Relaxed surfaces of RhAs (Pnma)

Miller indices refer to the conventional cell with roughly a = 5.7 Å, b = 3.6 Å, c = 6.1 Å. A slab's termination, or an adsorbate's site, needn't be the most stable one. Unless it was free, the lattice is the bulk crystal's, which may come from another functional.

A (011) slab (16 As and 16 Rh atoms), relaxed in r2SCAN:
32
Lattice="5.6736 0 0 0 7.0822 0 0 0 25.7524" pbc="T T F"
As 3.942 0.842 7.227
As 4.569 4.383 7.227
Rh 5.639 2.303 8.265
Rh 2.872 5.844 8.265
Rh 2.92 2.93 8.436
Rh 5.591 6.471 8.436
As 1.761 0.847 9.11
As 1.075 4.388 9.11
As 4.503 2.609 10.328
As 4.007 6.15 10.328
Rh 5.666 0.591 11.229
Rh 2.844 4.132 11.229
Rh 2.819 1.126 11.445
Rh 0.018 4.667 11.445
As 1.12 2.609 12.346
As 1.717 6.15 12.346
As 4.554 0.786 13.407
As 3.956 4.327 13.407
Rh 2.855 2.268 14.307
Rh 5.656 5.809 14.307
Rh 0.007 2.804 14.524
Rh 2.83 6.345 14.524
As 1.171 0.786 15.424
As 1.666 4.327 15.424
As 3.912 2.548 16.642
As 4.598 6.089 16.642
Rh 2.754 0.464 17.317
Rh 0.083 4.005 17.317
Rh 0.035 1.091 17.487
Rh 2.802 4.632 17.487
As 1.732 2.553 18.525
As 1.105 6.094 18.525

A (101) slab (12 As and 12 Rh atoms), relaxed in r2SCAN:
24
Lattice="3.6136 0 0 0 8.324 0 0 0 25.8748" pbc="T T F"
As 0.903 7.643 7.267
As 0.903 2.719 7.717
Rh 2.71 0.98 8.075
Rh 0.903 5.176 8.126
As 2.71 5.754 9.565
Rh 2.71 3.303 9.675
Rh 0.903 7.546 9.704
As 2.71 0.865 10.426
As 0.903 3.117 11.323
As 0.903 6.495 12.009
Rh 2.71 4.772 12.133
Rh 0.903 0.627 12.158
Rh 0.903 2.962 13.742
Rh 2.71 7.107 13.717
As 2.71 1.239 13.866
As 2.71 4.617 14.551
As 0.903 6.869 15.449
Rh 2.71 0.189 16.171
Rh 0.903 4.431 16.2
As 0.903 1.98 16.31
Rh 2.71 2.558 17.749
Rh 0.903 6.754 17.8
As 2.71 5.015 18.158
As 2.71 0.091 18.608

A (001) slab (24 As and 24 Rh atoms), relaxed in r2SCAN:
48
Lattice="5.6736 0 0 0 7.2272 0 0 0 31.5644" pbc="T T F"
As 1.63 4.507 7.04
As 1.119 0.894 7.147
Rh 5.606 3.001 8.084
Rh 5.606 6.013 8.083
Rh 2.636 2.384 8.374
Rh 2.636 6.63 8.372
As 3.83 4.507 8.706
As 4.505 0.894 9.004
As 1.057 2.756 10.199
As 1.059 6.261 10.196
Rh 2.803 0.894 10.907
Rh 2.828 4.509 10.924
Rh 5.666 0.891 11.471
Rh 0.029 4.512 11.595
As 3.967 2.705 12.158
As 3.965 6.312 12.164
As 1.719 0.894 13.209
As 1.712 4.51 13.271
Rh 5.665 2.684 13.912
Rh 5.663 6.334 13.924
Rh 2.835 2.695 14.56
Rh 2.829 6.323 14.567
As 4.55 0.901 15.239
As 4.556 4.504 15.226
As 1.115 2.698 16.273
As 1.109 6.321 16.285
Rh 2.836 4.503 16.944
Rh 2.83 0.903 16.951
Rh -0.001 0.915 17.599
Rh 0.002 4.492 17.587
As 3.953 6.316 18.24
As 3.946 2.704 18.302
As 1.7 4.514 19.347
As 1.698 0.893 19.353
Rh 5.636 6.313 19.916
Rh 5.672 2.707 20.04
Rh 2.862 2.704 20.604
Rh 2.837 6.316 20.587
As 4.608 0.842 21.313
As 4.606 4.565 21.315
As 1.16 2.705 22.508
As 1.835 6.318 22.806
Rh 3.029 1.214 23.137
Rh 3.029 4.195 23.139
Rh 0.059 0.597 23.428
Rh 0.059 4.813 23.429
As 4.546 2.704 24.364
As 4.035 6.318 24.471

A (210) slab (20 As and 20 Rh atoms), relaxed in r2SCAN:
40
Lattice="6.091 0 0 0 9.1882 0 0 0 24.8555" pbc="T T F"
As 3.749 0.626 7.246
As 5.387 5.22 7.246
Rh 4.893 2.813 7.687
Rh 4.244 7.407 7.687
As 0.668 1.717 8.634
As 2.377 6.311 8.634
Rh 1.041 4.208 8.65
Rh 2.004 8.802 8.65
As 3.397 3.582 9.288
As 5.74 8.177 9.288
Rh 4.361 0.971 9.738
Rh 4.775 5.565 9.738
Rh 1.823 2.465 10.809
Rh 1.222 7.059 10.809
As 0.503 4.586 10.994
As 2.542 9.18 10.994
As 5.613 1.792 11.608
As 3.524 6.386 11.608
Rh 4.266 3.865 11.89
Rh 4.87 8.459 11.89
Rh 1.221 0.729 12.966
Rh 1.825 5.323 12.966
As 2.567 2.802 13.248
As 0.478 7.396 13.248
As 3.549 0.008 13.862
As 5.588 4.602 13.862
Rh 4.869 2.129 14.046
Rh 4.268 6.723 14.046
Rh 1.316 3.623 15.118
Rh 1.73 8.217 15.118
As 0.351 1.012 15.568
As 2.694 5.606 15.568
Rh 4.087 0.386 16.205
As 3.714 2.877 16.221
Rh 5.05 4.98 16.205
As 5.423 7.471 16.221
Rh 1.847 1.781 17.169
Rh 1.198 6.375 17.169
As 0.704 3.968 17.61
As 2.342 8.562 17.61
